Relaxed crystal structures

FeCo2B (Pnma), relaxed in PBE:
{"group": "Pnma", "cell": {"a": 5.241, "b": 6.597, "c": 4.418}, "sites": [["Co", "8d", 0.1813, 0.0563, 0.3499], ["Fe", "4c", 0.0217, 0.25, 0.8708], ["B", "4c", 0.8851, 0.25, 0.4228]]}

FeCoB (Ima2), relaxed in PBE:
{"group": "Ima2", "cell": {"a": 4.205, "b": 5.037, "c": 5.028}, "sites": [["Fe", "4b", 0.25, 0.1629, 0.666], ["Co", "4b", 0.25, 0.8344, 0.3322], ["B", "4a", 0, 0, 0.0025]]}

MnCo2B (Pnma), relaxed in PBE:
{"group": "Pnma", "cell": {"a": 5.308, "b": 6.579, "c": 4.463}, "sites": [["Co", "8d", 0.1786, 0.0526, 0.3476], ["Mn", "4c", 0.0186, 0.25, 0.8786], ["B", "4c", 0.8865, 0.25, 0.42]]}

FeCo2B (I-4), relaxed in PBE:
{"group": "I-4", "cell": {"a": 8.487, "c": 4.19}, "sites": [["Fe", "8g", 0.0866, 0.1101, 0.2458], ["Co", "8g", 0.3602, 0.0297, 0.9831], ["Co", "8g", 0.1733, 0.217, 0.7394], ["B", "8g", 0.2999, 0.0428, 0.488]]}

Fe2CoB (Pna21), relaxed in PBE:
{"group": "Pna2_1", "cell": {"a": 5.32, "b": 4.414, "c": 6.596}, "sites": [["Fe", "4a", 0.0213, 0.8764, 0.25], ["Fe", "4a", 0.179, 0.3521, 0.0505], ["Co", "4a", 0.1794, 0.3485, 0.4419], ["B", "4a", 0.8859, 0.4236, 0.2472]]}

Fe2CoB (I-4), relaxed in PBE:
{"group": "I-4", "cell": {"a": 8.508, "c": 4.231}, "sites": [["Fe", "8g", 0.0817, 0.1127, 0.2503], ["Fe", "8g", 0.363, 0.0351, 0.9841], ["Co", "8g", 0.169, 0.2201, 0.7469], ["B", "8g", 0.2945, 0.0489, 0.4887]]}
